Relaxed crystal structures

Cs2AgMgF6 (P4/mmm), relaxed in r2SCAN:
{"group": "P4/mmm", "cell": {"a": 4.227, "c": 9.037}, "sites": [["Cs", "2g", 0, 0, 0.2607], ["Ag", "1c", 0.5, 0.5, 0], ["Mg", "1d", 0.5, 0.5, 0.5], ["F", "2e", 0, 0.5, 0.5], ["F", "2f", 0, 0.5, 0], ["F", "2h", 0.5, 0.5, 0.2794]]}

Cs2Ag2F9 (C2/m), relaxed in r2SCAN:
{"group": "C2/m", "cell": {"a": 9.93, "b": 6.551, "c": 9.434, "beta": 121.63}, "sites": [["Cs", "2b", 0, 0.5, 0], ["Cs", "2d", 0, 0.5, 0.5], ["Ag", "4i", 0.0132, 0, 0.2406], ["F", "2a", 0, 0, 0], ["F", "8j", 0.1696, 0.2107, 0.323], ["F", "8j", 0.8582, 0.2088, 0.1778]]}

K2Ag2F9 (Cm), relaxed in r2SCAN:
{"group": "Cm", "cell": {"a": 9.032, "b": 11.148, "c": 5.68, "beta": 132.46}, "sites": [["K", "4b", 0.985, 0.2357, 0.995], ["Ag", "2a", 0.0408, 0, 0.5764], ["Ag", "2a", 0.446, 0, 0.4942], ["F", "2a", 0.9235, 0, 0.7884], ["F", "4b", 0.2132, 0.1204, 0.8921], ["F", "4b", 0.8656, 0.12, 0.2636], ["F", "4b", 0.5955, 0.1252, 0.5052], ["F", "4b", 0.2921, 0.1174, 0.5005]]}

Na2Ag2F9 (Cm), relaxed in r2SCAN:
{"group": "Cm", "cell": {"a": 8.243, "b": 10.249, "c": 5.367, "beta": 132.9}, "sites": [["Na", "4b", 0.985, 0.2345, 0.995], ["Ag", "2a", 0.0023, 0, 0.5388], ["Ag", "2a", 0.4714, 0, 0.4852], ["F", "2a", 0.9627, 0, 0.9036], ["F", "4b", 0.1895, 0.1362, 0.861], ["F", "4b", 0.8205, 0.1288, 0.191], ["F", "4b", 0.6167, 0.1345, 0.4485], ["F", "4b", 0.3198, 0.13, 0.522]]}

Rb2Ag2F9 (Cm), relaxed in r2SCAN:
{"group": "Cm", "cell": {"a": 9.236, "b": 11.711, "c": 5.798, "beta": 131.73}, "sites": [["Rb", "4b", 0.985, 0.2357, 0.995], ["Ag", "2a", 0.0528, 0, 0.5976], ["Ag", "2a", 0.4412, 0, 0.5035], ["F", "2a", 0.9158, 0, 0.7697], ["F", "4b", 0.2189, 0.1137, 0.9059], ["F", "4b", 0.8856, 0.1151, 0.2974], ["F", "4b", 0.592, 0.1191, 0.5262], ["F", "4b", 0.2869, 0.1114, 0.5012]]}

Cs2Ag2F11 (Cm), relaxed in r2SCAN:
{"group": "Cm", "cell": {"a": 14.145, "b": 7.84, "c": 7.191, "beta": 132.41}, "sites": [["Cs", "2a", 0.25, 0, 0.751], ["Cs", "2a", 0.7316, 0, 0.2515], ["Ag", "2a", -0.0058, 0, 0.017], ["Ag", "2a", 0.4883, 0, 0.5033], ["F", "2a", 0.9427, 0, 0.2255], ["F", "4b", 0.1197, 0.1699, 0.2346], ["F", "4b", 0.8751, 0.1695, 0.7817], ["F", "2a", 0.4462, 0, 0.7031], ["F", "2a", 0.5311, 0, 0.3048], ["F", "4b", 0.6124, 0.1703, 0.7183], ["F", "4b", 0.3631, 0.1683, 0.2881]]}

Rb3Ag3F13 (P1), relaxed in r2SCAN:
{"group": "P1", "cell": {"a": 6.611, "b": 6.911, "c": 8.073, "alpha": 92.1, "beta": 92.34, "gamma": 112.8}, "sites": [["Rb", "1a", 0, 0, 0.5], ["Rb", "1a", 0.3916, 0.7282, 0.192], ["Rb", "1a", 0.7341, 0.4469, 0.9061], ["Ag", "1a", 0.1234, 0.0901, 0.0239], ["Ag", "1a", 0.6362, 0.3562, 0.4177], ["Ag", "1a", 0.2664, 0.571, 0.7031], ["F", "1a", 0.0069, 0.8245, 0.1592], ["F", "1a", 0.2101, 0.2718, 0.224], ["F", "1a", 0.0509, 0.9017, 0.8288], ["F", "1a", 0.4129, 0.0904, 0.0331], ["F", "1a", 0.8386, 0.0963, 0.0115], ["F", "1a", 0.4395, 0.2891, 0.5977], ["F", "1a", 0.8331, 0.4355, 0.2431], ["F", "1a", 0.6384, 0.6338, 0.4333], ["F", "1a", 0.6273, 0.0769, 0.3999], ["F", "1a", 0.2591, 0.4062, 0.8991], ["F", "1a", 0.2593, 0.741, 0.5243], ["F", "1a", 0.5557, 0.7504, 0.7821], ["F", "1a", 0.9682, 0.3865, 0.6355]]}

Rb3Ag3F13 (C2/m), relaxed in r2SCAN:
{"group": "C2/m", "cell": {"a": 8.877, "b": 13.011, "c": 6.21, "beta": 111.54}, "sites": [["Rb", "2a", 0, 0, 0], ["Rb", "4g", 0, 0.3187, 0], ["Ag", "2d", 0, 0.5, 0.5], ["Ag", "4h", 0, 0.1661, 0.5], ["F", "2c", 0, 0, 0.5], ["F", "4h", 0, 0.3511, 0.5], ["F", "4i", 0.3922, 0, 0.1698], ["F", "8j", 0.1571, 0.163, 0.3558], ["F", "8j", 0.1606, 0.1651, 0.8089]]}
